Relaxed structures from a DFT study of Si substituting for Cu at the Σ5 (310)[001] symmetric tilt grain boundary in θ-CuAl2

They can include metastable forms and reference structures, such as a clean host or a free molecule. Learned potentials proposed many of the starting structures, and made any amorphous part.

A periodic cell (Al112Cu55Si), relaxed in r2SCAN with the first 28 atoms held:
168
Lattice="9.5995 0 0 -2.3999 9.4891 0 0 0 26.7024" pbc="T T T"
Cu 1.197 1.057 0
Cu 3.603 1.057 0
Cu 5.996 1.057 0
Cu 8.403 1.057 0
Al 0 3.394 0
Al 4.8 3.394 0
Al 2.4 5.23 0
Al 7.2 5.23 0
Al 0 6.384 0
Al 4.8 6.384 0
Al 2.4 8.301 0
Al 7.2 8.301 0
Al 0 8.804 1.514
Al 4.8 8.804 1.514
Al 2.4 2.554 1.641
Al 7.2 2.554 1.641
Cu -1.173 4.744 1.987
Cu 1.174 4.744 1.987
Cu 3.627 4.744 1.987
Cu 5.973 4.744 1.987
Cu -1.173 4.744 24.716
Cu 1.174 4.744 24.716
Cu 3.627 4.744 24.716
Cu 5.973 4.744 24.716
Al 2.4 2.554 25.062
Al 7.2 2.554 25.062
Al 0 8.804 25.188
Al 4.8 8.804 25.188
Al 0 0.736 2.242
Al 4.798 0.739 2.241
Al 2.395 6.951 2.272
Al 7.196 6.95 2.274
Al -0.009 3.121 3.52
Al 4.793 3.123 3.525
Al -0.005 6.31 3.612
Al 4.794 6.311 3.612
Cu -1.204 8.571 3.787
Cu 1.188 8.575 3.782
Cu 3.597 8.573 3.783
Cu 5.988 8.572 3.785
Al 2.392 1.318 4.082
Al 7.196 1.318 4.078
Al 2.395 4.504 4.213
Al 7.195 4.502 4.214
Al 2.377 6.948 5.357
Al 7.18 6.943 5.367
Al -0.011 0.603 5.466
Al 4.79 0.604 5.458
Cu 1.188 2.844 5.733
Cu 3.585 2.839 5.744
Cu 5.987 2.84 5.737
Cu 8.385 2.837 5.735
Al -0.03 5.082 5.997
Al 4.78 5.087 5.987
Al -0.026 8.307 6.039
Al 4.784 8.31 6.041
Al 2.376 1.208 7.299
Al 7.186 1.216 7.301
Al 2.372 4.434 7.341
Al 7.183 4.415 7.349
Cu -1.234 6.668 7.608
Cu 1.156 6.68 7.574
Cu 3.572 6.676 7.583
Cu 5.974 6.676 7.599
Al 2.368 8.912 7.877
Al 7.174 8.907 7.889
Al -0.027 2.57 7.969
Al 4.781 2.554 7.973
Al -0.028 5.004 9.124
Al 4.786 5.008 9.063
Al 4.772 8.207 9.23
Al -0.046 8.196 9.258
Cu 1.173 0.931 9.57
Cu 3.566 0.932 9.572
Cu 5.988 0.927 9.555
Cu 8.373 0.946 9.57
Al 2.349 3.161 9.681
Al 7.167 3.212 9.737
Al 2.341 6.475 9.748
Al 7.16 6.377 9.834
Al 4.794 2.498 11.054
Al -0.017 2.566 11.097
Al 2.379 8.773 11.115
Al 7.191 8.772 11.108
Cu 1.243 4.799 11.314
Si 3.531 4.802 11.354
Cu 5.945 4.759 11.391
Cu 8.335 4.753 11.365
Al -0.029 6.957 11.695
Al 4.855 7.047 11.671
Al 7.192 0.692 11.849
Al 2.37 0.721 11.863
Al 0.028 4.353 13.328
Al -0.008 1.175 13.367
Al 4.768 1.174 13.387
Al 7.283 3.102 13.368
Al 4.77 3.965 13.381
Al 2.366 6.131 13.446
Al 7.161 6.097 13.35
Cu -1.226 8.42 13.356
Cu 1.18 8.438 13.353
Cu 3.579 8.419 13.354
Cu 5.988 8.437 13.373
Al 2.304 2.982 13.706
Al 2.374 0.563 14.946
Al 7.186 0.668 14.886
Al -0.043 6.936 15.014
Al 4.793 6.918 15.001
Cu 3.558 4.733 15.314
Cu 6.002 4.719 15.309
Cu 8.347 4.723 15.325
Cu 1.196 4.739 15.367
Al -0.027 2.526 15.637
Al 2.389 8.728 15.62
Al 7.167 8.733 15.622
Al 4.773 2.509 15.701
Al 2.381 6.349 16.885
Al 7.178 6.34 16.875
Al 2.374 3.155 16.976
Al 7.178 3.174 16.98
Cu 1.177 0.899 17.175
Cu 3.575 0.886 17.184
Cu 5.988 0.897 17.159
Cu 8.375 0.909 17.159
Al 4.785 8.159 17.441
Al -0.021 8.154 17.455
Al -0.032 4.973 17.579
Al 4.779 4.97 17.559
Al -0.013 2.539 18.742
Al 4.789 2.535 18.741
Al 2.385 8.862 18.839
Al 7.175 8.865 18.833
Cu -1.218 6.636 19.099
Cu 1.182 6.63 19.099
Cu 3.585 6.631 19.09
Cu 5.98 6.63 19.089
Al 2.384 1.176 19.429
Al 7.188 1.182 19.419
Al 2.388 4.39 19.354
Al 7.191 4.393 19.361
Al -0.013 5.06 20.709
Al 4.786 5.061 20.706
Al -0.007 8.263 20.66
Al 4.79 8.268 20.652
Cu 1.196 2.819 20.976
Cu 3.593 2.817 20.97
Cu 5.995 2.82 20.973
Cu 8.393 2.815 20.976
Al -0.003 0.584 21.243
Al 4.799 0.584 21.244
Al 2.391 6.923 21.329
Al 7.188 6.922 21.329
Al 2.4 4.488 22.489
Al 7.199 4.486 22.489
Al 2.396 1.297 22.629
Al 7.195 1.298 22.631
Cu -1.197 8.554 22.917
Cu 1.195 8.555 22.92
Cu 3.603 8.555 22.913
Cu 5.994 8.555 22.917
Al 0.002 6.297 23.083
Al 4.799 6.295 23.081
Al -0.002 3.113 23.189
Al 4.798 3.114 23.187
Al 2.401 6.943 24.432
Al 7.199 6.943 24.432
Al 0 0.724 24.458
Al 4.803 0.724 24.457

A periodic cell (Al112Cu55Si), relaxed in r2SCAN with the first 28 atoms held:
168
Lattice="9.5995 0 0 -2.3999 9.4891 0 0 0 26.7024" pbc="T T T"
Cu 1.197 1.057 0
Cu 3.603 1.057 0
Cu 5.996 1.057 0
Cu 8.403 1.057 0
Al 0 3.394 0
Al 4.8 3.394 0
Al 2.4 5.23 0
Al 7.2 5.23 0
Al 0 6.384 0
Al 4.8 6.384 0
Al 2.4 8.301 0
Al 7.2 8.301 0
Al 0 8.804 1.514
Al 4.8 8.804 1.514
Al 2.4 2.554 1.641
Al 7.2 2.554 1.641
Cu -1.173 4.744 1.987
Cu 1.174 4.744 1.987
Cu 3.627 4.744 1.987
Cu 5.973 4.744 1.987
Cu -1.173 4.744 24.716
Cu 1.174 4.744 24.716
Cu 3.627 4.744 24.716
Cu 5.973 4.744 24.716
Al 2.4 2.554 25.062
Al 7.2 2.554 25.062
Al 0 8.804 25.188
Al 4.8 8.804 25.188
Al -0.001 0.728 2.242
Al 4.8 0.728 2.243
Al 2.398 6.948 2.273
Al 7.196 6.946 2.273
Al -0.006 3.116 3.515
Al 4.795 3.115 3.516
Al -0.004 6.304 3.615
Al 4.796 6.302 3.618
Cu -1.201 8.561 3.787
Cu 1.191 8.564 3.788
Cu 3.599 8.562 3.786
Cu 5.99 8.563 3.79
Al 2.397 1.305 4.076
Al 7.196 1.306 4.075
Al 2.398 4.497 4.214
Al 7.196 4.497 4.214
Al 2.382 6.934 5.372
Al 7.184 6.934 5.375
Al -0.006 0.593 5.462
Al 4.792 0.592 5.462
Cu 1.192 2.831 5.724
Cu 3.589 2.827 5.732
Cu 5.991 2.83 5.726
Cu 8.389 2.827 5.73
Al -0.018 5.075 5.995
Al 4.781 5.073 5.998
Al -0.017 8.281 6.045
Al 4.784 8.285 6.046
Al 2.382 1.195 7.284
Al 7.179 1.196 7.288
Al 2.382 4.408 7.34
Al 7.181 4.405 7.34
Cu 1.171 6.65 7.608
Cu 5.972 6.649 7.612
Cu -1.225 6.651 7.611
Cu 3.573 6.653 7.604
Al 2.368 8.885 7.879
Al 7.178 8.889 7.874
Al -0.016 2.551 7.96
Al 4.779 2.55 7.961
Al -0.037 4.986 9.129
Al 4.76 4.985 9.129
Al 4.766 8.195 9.233
Al -0.025 8.169 9.265
Cu 1.185 0.931 9.537
Cu 5.966 0.926 9.541
Cu 3.567 0.916 9.555
Cu 8.365 0.922 9.556
Al 2.365 3.181 9.72
Al 7.161 3.188 9.722
Al 2.358 6.358 9.816
Al 7.162 6.358 9.825
Al -0.029 2.54 11.049
Al 7.199 8.758 11.027
Al 4.761 2.53 11.072
Al 2.372 8.741 11.099
Cu 1.178 4.748 11.361
Cu 3.518 4.703 11.367
Cu 8.333 4.73 11.363
Cu 5.98 4.752 11.371
Al 4.67 6.897 11.595
Al -0.046 6.941 11.71
Al 2.361 0.672 11.832
Al 7.151 0.758 11.802
Al -0.005 1.247 13.355
Al 4.764 1.172 13.354
Al 2.365 3.095 13.359
Al 7.158 3.085 13.36
Al -0.036 4.233 13.354
Al 4.755 4.238 13.354
Al 7.187 5.998 13.351
Al 2.349 6.092 13.351
Cu -1.3 8.425 13.354
Cu 1.162 8.426 13.353
Cu 3.603 8.424 13.352
Si 5.95 8.376 13.351
Al 2.359 0.669 14.876
Al 7.152 0.755 14.905
Al -0.052 6.939 14.997
Al 4.662 6.895 15.11
Cu 1.174 4.748 15.347
Cu 3.514 4.702 15.338
Cu 8.329 4.73 15.343
Cu 5.977 4.755 15.336
Al 4.762 2.532 15.635
Al 2.368 8.743 15.607
Al -0.03 2.54 15.658
Al 7.197 8.762 15.681
Al 2.355 6.357 16.89
Al 7.159 6.36 16.881
Al 2.362 3.18 16.989
Al 7.155 3.187 16.986
Cu 1.185 0.931 17.168
Cu 3.567 0.917 17.153
Cu 5.966 0.924 17.162
Cu 8.365 0.922 17.153
Al -0.021 8.171 17.441
Al 4.773 8.196 17.472
Al -0.04 4.988 17.579
Al 4.759 4.985 17.579
Al -0.014 2.554 18.745
Al 4.782 2.552 18.742
Al 2.365 8.884 18.828
Al 7.176 8.887 18.833
Cu 5.972 6.648 19.094
Cu -1.225 6.653 19.095
Cu 1.171 6.651 19.097
Cu 3.573 6.654 19.1
Al 2.381 1.196 19.421
Al 7.178 1.195 19.419
Al 2.382 4.41 19.365
Al 7.183 4.406 19.364
Al -0.019 5.074 20.709
Al 4.779 5.073 20.706
Al -0.015 8.283 20.658
Al 4.785 8.284 20.657
Cu 1.192 2.832 20.979
Cu 3.59 2.826 20.971
Cu 5.991 2.831 20.977
Cu 8.389 2.826 20.974
Al -0.005 0.594 21.24
Al 4.795 0.592 21.242
Al 2.381 6.933 21.332
Al 7.183 6.934 21.329
Al 2.397 4.497 22.488
Al 7.197 4.497 22.488
Al 2.393 1.303 22.626
Al 7.192 1.304 22.629
Cu -1.2 8.561 22.915
Cu 1.192 8.564 22.918
Cu 3.6 8.561 22.915
Cu 5.991 8.563 22.916
Al -0.001 6.304 23.086
Al 4.798 6.303 23.084
Al -0.004 3.117 23.189
Al 4.797 3.116 23.187
Al 2.397 6.947 24.431
Al 7.196 6.947 24.431
Al -0.001 0.725 24.459
Al 4.803 0.725 24.459

A periodic cell (Al112Cu55Si), relaxed in r2SCAN with the first 28 atoms held:
168
Lattice="9.5995 0 0 -2.3999 9.4891 0 0 0 26.7024" pbc="T T T"
Cu 1.197 1.057 0
Cu 3.603 1.057 0
Cu 5.996 1.057 0
Cu 8.403 1.057 0
Al 0 3.394 0
Al 4.8 3.394 0
Al 2.4 5.23 0
Al 7.2 5.23 0
Al 0 6.384 0
Al 4.8 6.384 0
Al 2.4 8.301 0
Al 7.2 8.301 0
Al 0 8.804 1.514
Al 4.8 8.804 1.514
Al 2.4 2.554 1.641
Al 7.2 2.554 1.641
Cu -1.173 4.744 1.987
Cu 1.174 4.744 1.987
Cu 3.627 4.744 1.987
Cu 5.973 4.744 1.987
Cu -1.173 4.744 24.716
Cu 1.174 4.744 24.716
Cu 3.627 4.744 24.716
Cu 5.973 4.744 24.716
Al 2.4 2.554 25.062
Al 7.2 2.554 25.062
Al 0 8.804 25.188
Al 4.8 8.804 25.188
Al -0.002 0.728 2.241
Al 4.8 0.731 2.242
Al 2.403 6.948 2.269
Al 7.2 6.943 2.271
Al -0.008 3.11 3.51
Al 4.8 3.114 3.519
Al -0.004 6.304 3.605
Al 4.803 6.299 3.616
Cu -1.198 8.556 3.78
Cu 1.195 8.564 3.779
Cu 3.604 8.559 3.787
Cu 5.995 8.559 3.784
Al 2.401 1.304 4.074
Al 7.202 1.305 4.068
Al 2.396 4.49 4.207
Al 7.198 4.488 4.21
Al 2.395 6.934 5.362
Al 7.188 6.922 5.372
Al -0.001 0.589 5.45
Al 4.799 0.59 5.455
Cu 1.193 2.824 5.712
Cu 3.599 2.83 5.741
Cu 5.999 2.82 5.731
Cu 8.391 2.822 5.736
Al -0.03 5.07 5.981
Al 4.811 5.074 6.001
Al -0.01 8.267 6.03
Al 4.802 8.272 6.046
Al 2.389 1.176 7.253
Al 7.193 1.178 7.287
Al 2.383 4.46 7.253
Al 7.187 4.392 7.364
Cu -1.209 6.634 7.607
Cu 3.602 6.648 7.606
Cu 5.996 6.638 7.62
Cu 1.185 6.654 7.576
Al 2.407 8.861 7.869
Al 7.18 8.865 7.864
Al -0.008 2.545 7.956
Al 4.807 2.554 7.972
Al 0.005 4.989 9.127
Al 4.793 5.016 9.2
Al -0.015 8.149 9.258
Al 4.785 8.137 9.299
Cu 1.181 0.883 9.49
Cu 3.585 0.89 9.482
Cu 8.368 0.906 9.546
Cu 5.989 0.902 9.552
Al 2.391 3.189 9.565
Al 7.211 3.197 9.739
Al 2.403 6.372 9.795
Al 7.207 6.341 9.851
Al 0.004 2.508 11.017
Al 4.839 2.579 10.989
Al 7.123 8.74 11.083
Al 2.373 8.758 11.095
Cu 1.283 4.807 11.29
Cu 5.999 4.746 11.391
Cu 8.387 4.703 11.419
Al 2.344 0.539 11.73
Al 4.698 6.846 11.746
Al -0.02 6.911 11.689
Al 7.146 0.722 11.851
Si 2.588 3.049 12.085
Al 4.494 4.364 13.211
Al 4.703 1.198 13.349
Al 7.065 3.219 13.323
Al 0.16 4.036 13.327
Al 7.148 6.129 13.311
Cu -1.267 8.422 13.319
Cu 1.158 8.427 13.336
Cu 3.548 8.449 13.345
Cu 5.941 8.453 13.33
Al -0.027 1.181 13.372
Al 2.296 6.128 13.381
Al 2.393 2.862 14.465
Al 7.151 0.739 14.83
Al 2.347 0.328 15.018
Al -0.085 6.939 14.997
Al 4.787 6.977 14.992
Cu 8.324 4.739 15.236
Cu 5.967 4.756 15.239
Cu 1.16 4.821 15.405
Cu 3.551 4.835 15.419
Al 4.819 2.585 15.649
Al 2.408 8.747 15.611
Al 7.087 8.735 15.619
Al -0.075 2.577 15.705
Al 7.162 6.345 16.854
Al 2.357 6.416 16.927
Al 7.154 3.244 16.962
Cu 8.35 0.948 17.148
Cu 5.969 0.954 17.132
Al 2.363 3.246 17.141
Cu 1.161 0.929 17.179
Cu 3.567 0.945 17.178
Al -0.028 8.185 17.446
Al 4.767 8.207 17.458
Al -0.058 5.012 17.582
Al 4.783 5.024 17.578
Al 4.782 2.574 18.744
Al -0.033 2.568 18.751
Al 2.369 8.908 18.827
Al 7.157 8.899 18.827
Cu -1.232 6.668 19.086
Cu 1.164 6.678 19.123
Cu 3.575 6.686 19.116
Cu 5.972 6.666 19.089
Al 2.375 1.206 19.433
Al 7.171 1.21 19.408
Al 7.176 4.421 19.353
Al 2.376 4.474 19.456
Al -0.042 5.088 20.716
Al 4.793 5.091 20.71
Al -0.02 8.297 20.666
Al 4.787 8.309 20.656
Cu 1.183 2.841 20.985
Cu 3.587 2.84 20.98
Cu 5.988 2.843 20.973
Cu 8.381 2.838 20.971
Al -0.009 0.601 21.242
Al 4.791 0.609 21.248
Al 2.381 6.945 21.345
Al 7.178 6.939 21.328
Al 2.394 4.503 22.497
Al 7.197 4.502 22.493
Al 2.388 1.31 22.629
Al 7.193 1.313 22.625
Cu -1.202 8.565 22.917
Cu 1.191 8.571 22.924
Cu 3.599 8.57 22.915
Cu 5.99 8.57 22.918
Al -0.002 6.309 23.093
Al 4.8 6.31 23.092
Al -0.011 3.121 23.19
Al 4.794 3.118 23.189
Al 2.399 6.949 24.433
Al 7.196 6.949 24.432
Al -0.001 0.731 24.46
Al 4.801 0.734 24.462

A slab (Al112Cu55Si), relaxed in r2SCAN with the first 28 atoms held:
168
Lattice="9.5995 0 0 -2.3999 9.4891 0 0 0 38.23" pbc="T T F"
Cu -1.171 4.779 16.171
Cu 1.175 4.779 16.171
Cu 3.628 4.779 16.171
Cu 5.974 4.779 16.171
Al 2.402 2.585 16.505
Al 7.201 2.585 16.505
Al 0.002 8.845 16.641
Al 4.801 8.845 16.641
Al 0.002 6.408 18.136
Al 4.801 6.408 18.136
Cu 1.198 1.093 18.152
Cu 3.605 1.093 18.152
Cu 5.998 1.093 18.152
Cu 8.405 1.093 18.152
Al 0.002 3.423 18.158
Al 4.801 3.423 18.158
Al 2.402 5.254 18.166
Al 7.201 5.254 18.166
Al 2.402 8.339 18.163
Al 7.201 8.339 18.163
Al 0.002 8.835 19.67
Al 4.801 8.835 19.67
Al 2.402 2.576 19.808
Al 7.201 2.576 19.808
Cu -1.171 4.767 20.154
Cu 1.176 4.767 20.154
Cu 3.628 4.767 20.154
Cu 5.975 4.767 20.154
Al 2.4 0.11 6.511
Al 7.211 0.166 6.518
Si 3.58 4.776 6.563
Al 0.011 6.905 6.598
Cu 1.261 4.741 6.747
Al 4.937 7.001 6.661
Cu -1.168 4.738 6.764
Cu 5.951 4.747 6.779
Al 2.411 8.751 7.126
Al 0.019 2.622 7.176
Al 7.214 8.759 7.153
Al 4.798 2.648 7.279
Al 7.222 3.224 8.339
Al 7.217 6.319 8.268
Al 2.394 6.38 8.32
Al 2.376 3.217 8.433
Cu 1.2 0.978 8.631
Cu 3.589 0.989 8.602
Cu 6.005 0.977 8.621
Cu 8.398 0.986 8.619
Al 0.036 5.048 8.995
Al 4.756 5.045 9.016
Al -0.004 8.257 8.98
Al 4.798 8.283 9.025
Al -0.008 2.607 10.179
Al 4.789 2.604 10.183
Al 2.386 8.941 10.275
Al 7.205 8.924 10.278
Cu -1.203 6.679 10.533
Cu 3.599 6.694 10.547
Cu 6.007 6.673 10.523
Cu 1.194 6.706 10.56
Al 7.207 4.431 10.763
Al 2.402 4.464 10.796
Al 2.399 1.233 10.883
Al 7.197 1.235 10.873
Al -0.009 5.121 12.147
Al -0.006 8.327 12.115
Al 4.804 8.322 12.109
Al 4.807 5.128 12.159
Cu 1.197 2.884 12.412
Cu 3.594 2.887 12.413
Cu 5.996 2.883 12.398
Cu 8.397 2.875 12.408
Al -0.002 0.627 12.681
Al 4.794 0.633 12.685
Al 2.402 6.978 12.781
Al 7.204 6.974 12.774
Al 2.395 4.547 13.942
Al 7.198 4.538 13.939
Al 2.395 1.346 14.059
Al 7.195 1.348 14.062
Cu -1.199 8.599 14.368
Cu 1.196 8.603 14.372
Cu 3.6 8.604 14.365
Cu 5.994 8.599 14.365
Al 0.001 6.34 14.541
Al 4.796 6.341 14.541
Al 0 3.154 14.632
Al 4.797 3.159 14.626
Al -0.001 0.765 15.91
Al 4.799 0.77 15.911
Al 2.398 6.986 15.893
Al 7.194 6.985 15.895
Al 0.001 0.748 20.406
Al 4.801 0.749 20.408
Al 2.4 6.971 20.433
Al 7.201 6.97 20.433
Al 0.005 3.138 21.675
Al 4.805 3.139 21.677
Al 0.002 6.32 21.791
Al 4.801 6.32 21.792
Cu -1.194 8.58 21.953
Cu 1.199 8.58 21.956
Cu 3.606 8.579 21.954
Cu 5.999 8.58 21.955
Al 2.404 1.327 22.242
Al 7.202 1.327 22.242
Al 2.401 4.53 22.381
Al 7.2 4.53 22.382
Al 0.005 0.617 23.629
Al 4.805 0.617 23.628
Al 2.409 6.954 23.565
Al 7.208 6.954 23.565
Cu 1.207 2.859 23.893
Cu 3.603 2.862 23.892
Cu 6.007 2.859 23.894
Cu 8.403 2.862 23.891
Al 0.006 5.107 24.183
Al 4.806 5.107 24.183
Al 0.004 8.297 24.216
Al 4.804 8.297 24.216
Al 2.409 1.218 25.432
Al 7.21 1.218 25.432
Al 2.407 4.424 25.535
Al 7.206 4.425 25.535
Cu -1.189 6.674 25.812
Cu 1.209 6.674 25.809
Cu 3.61 6.674 25.812
Cu 6.008 6.675 25.809
Al 2.41 8.914 26.047
Al 7.209 8.914 26.049
Al 0.008 2.602 26.122
Al 4.808 2.602 26.122
Al 0.011 5.012 27.338
Al 4.811 5.012 27.338
Al 0.013 8.229 27.449
Al 4.814 8.229 27.449
Cu 1.215 0.977 27.67
Cu 3.607 0.977 27.668
Cu 6.015 0.977 27.67
Cu 8.407 0.977 27.668
Al 2.408 3.211 27.943
Al 7.207 3.211 27.942
Al 2.407 6.376 28.047
Al 7.207 6.376 28.046
Al 0.007 2.525 29.246
Al 4.808 2.526 29.245
Al 2.413 8.837 29.19
Al 7.213 8.837 29.19
Cu -1.187 4.747 29.588
Cu 1.204 4.747 29.587
Cu 3.613 4.747 29.588
Cu 6.003 4.748 29.586
Al 2.41 0.63 29.93
Al 7.211 0.63 29.929
Al 0.007 6.982 29.863
Al 4.807 6.983 29.863
Al 2.407 6.389 31.026
Al 7.207 6.388 31.027
Al 2.413 3.05 31.087
Al 7.211 3.05 31.087
Cu -1.202 8.52 31.419
Cu 1.218 8.52 31.418
Cu 3.598 8.521 31.419
Cu 6.018 8.52 31.418
Al 0.008 1.198 31.632
Al 4.804 1.198 31.631
Al 0.013 3.912 31.702
Al 4.814 3.913 31.703

A slab (Al112Cu55Si), relaxed in r2SCAN with the first 28 atoms held:
168
Lattice="9.5995 0 0 -2.3999 9.4891 0 0 0 38.23" pbc="T T F"
Cu -1.171 4.779 16.171
Cu 1.175 4.779 16.171
Cu 3.628 4.779 16.171
Cu 5.974 4.779 16.171
Al 2.402 2.585 16.505
Al 7.201 2.585 16.505
Al 0.002 8.845 16.641
Al 4.801 8.845 16.641
Al 0.002 6.408 18.136
Al 4.801 6.408 18.136
Cu 1.198 1.093 18.152
Cu 3.605 1.093 18.152
Cu 5.998 1.093 18.152
Cu 8.405 1.093 18.152
Al 0.002 3.423 18.158
Al 4.801 3.423 18.158
Al 2.402 5.254 18.166
Al 7.201 5.254 18.166
Al 2.402 8.339 18.163
Al 7.201 8.339 18.163
Al 0.002 8.835 19.67
Al 4.801 8.835 19.67
Al 2.402 2.576 19.808
Al 7.201 2.576 19.808
Cu -1.171 4.767 20.154
Cu 1.176 4.767 20.154
Cu 3.628 4.767 20.154
Cu 5.975 4.767 20.154
Si 2.435 2.869 6.03
Al 7.171 0.05 6.541
Al 2.363 0.389 6.483
Al 4.966 6.899 6.61
Al 0.075 7 6.607
Cu 6.053 4.722 6.841
Cu -1.131 4.77 6.837
Cu 1.239 4.751 6.769
Cu 3.652 4.778 6.777
Al 2.272 8.788 7.145
Al 4.791 2.613 7.223
Al 7.284 8.847 7.203
Al 0.115 2.559 7.266
Al 7.251 3.175 8.329
Al 2.41 6.38 8.312
Al 7.261 6.388 8.286
Cu 5.987 0.958 8.602
Cu 8.434 0.97 8.597
Al 2.429 3.256 8.634
Cu 3.524 0.979 8.682
Al 0.058 5.05 9.037
Al 4.796 5.049 9.036
Al 4.81 8.243 8.982
Al -0.015 8.295 8.996
Al 0.013 2.532 10.161
Al 4.781 2.565 10.194
Al 7.21 8.932 10.217
Al 2.402 8.93 10.284
Cu 6.027 6.67 10.536
Cu -1.19 6.68 10.553
Cu 1.208 6.697 10.573
Cu 3.617 6.713 10.561
Al 7.223 4.409 10.732
Al 7.204 1.233 10.842
Al 2.378 1.233 10.863
Al 2.421 4.525 10.908
Al 0.011 8.322 12.105
Al 4.814 8.341 12.095
Al -0.013 5.109 12.161
Al 4.838 5.132 12.159
Cu 1.198 2.869 12.41
Cu 3.6 2.884 12.431
Cu 6.003 2.878 12.404
Cu 8.395 2.869 12.402
Al -0.005 0.623 12.661
Al 4.795 0.637 12.687
Al 2.419 6.974 12.791
Al 7.206 6.98 12.775
Al 7.201 4.535 13.937
Al 2.395 4.538 13.955
Al 2.392 1.342 14.063
Al 7.201 1.35 14.07
Cu -1.196 8.601 14.355
Cu 1.201 8.599 14.372
Cu 3.605 8.607 14.366
Cu 5.996 8.602 14.367
Al 0.003 6.34 14.545
Al -0.003 3.156 14.627
Al 4.802 3.154 14.634
Al 4.803 6.349 14.551
Al -0.002 0.766 15.908
Al 4.799 0.768 15.912
Al 2.404 6.984 15.893
Al 7.203 6.987 15.891
Al 0 0.748 20.406
Al 4.801 0.749 20.408
Al 2.401 6.972 20.433
Al 7.201 6.971 20.434
Al 0.006 3.138 21.676
Al 4.804 3.139 21.677
Al 0.002 6.32 21.791
Al 4.802 6.321 21.791
Cu -1.194 8.58 21.953
Cu 1.199 8.58 21.956
Cu 3.606 8.579 21.955
Cu 5.999 8.581 21.957
Al 2.404 1.327 22.243
Al 7.202 1.325 22.243
Al 2.4 4.531 22.381
Al 7.201 4.531 22.381
Al 0.005 0.617 23.63
Al 4.804 0.618 23.628
Al 2.408 6.955 23.565
Al 7.208 6.955 23.565
Cu 1.206 2.859 23.893
Cu 3.603 2.863 23.892
Cu 6.007 2.86 23.893
Cu 8.403 2.863 23.892
Al 0.006 5.108 24.183
Al 4.805 5.107 24.183
Al 0.004 8.298 24.216
Al 4.803 8.299 24.217
Al 2.409 1.219 25.433
Al 7.209 1.22 25.433
Al 2.406 4.425 25.534
Al 7.206 4.425 25.535
Cu -1.19 6.675 25.812
Cu 1.208 6.675 25.808
Cu 3.61 6.675 25.814
Cu 6.007 6.674 25.808
Al 2.409 8.915 26.048
Al 0.008 2.604 26.123
Al 4.808 2.603 26.122
Al 7.208 8.914 26.051
Al 0.011 5.014 27.339
Al 4.811 5.013 27.338
Al 4.813 8.23 27.45
Al 0.013 8.229 27.45
Cu 1.215 0.978 27.671
Cu 3.607 0.978 27.669
Cu 6.015 0.978 27.671
Cu 8.406 0.979 27.669
Al 2.406 3.212 27.942
Al 7.206 3.212 27.943
Al 2.406 6.377 28.047
Al 7.207 6.377 28.046
Al 0.007 2.527 29.245
Al 4.807 2.528 29.245
Al 2.413 8.838 29.19
Al 7.212 8.837 29.19
Cu -1.187 4.749 29.588
Cu 1.204 4.749 29.588
Cu 3.612 4.749 29.587
Cu 6.003 4.749 29.586
Al 2.41 0.632 29.931
Al 7.21 0.632 29.931
Al 0.007 6.983 29.864
Al 4.806 6.983 29.864
Al 2.407 6.387 31.03
Al 7.206 6.387 31.029
Al 2.412 3.052 31.089
Al 7.211 3.053 31.088
Cu -1.202 8.521 31.419
Cu 1.218 8.52 31.419
Cu 3.597 8.521 31.419
Cu 6.018 8.52 31.419
Al 0.005 1.199 31.63
Al 4.804 1.199 31.629
Al 0.013 3.914 31.702
Al 4.813 3.916 31.703
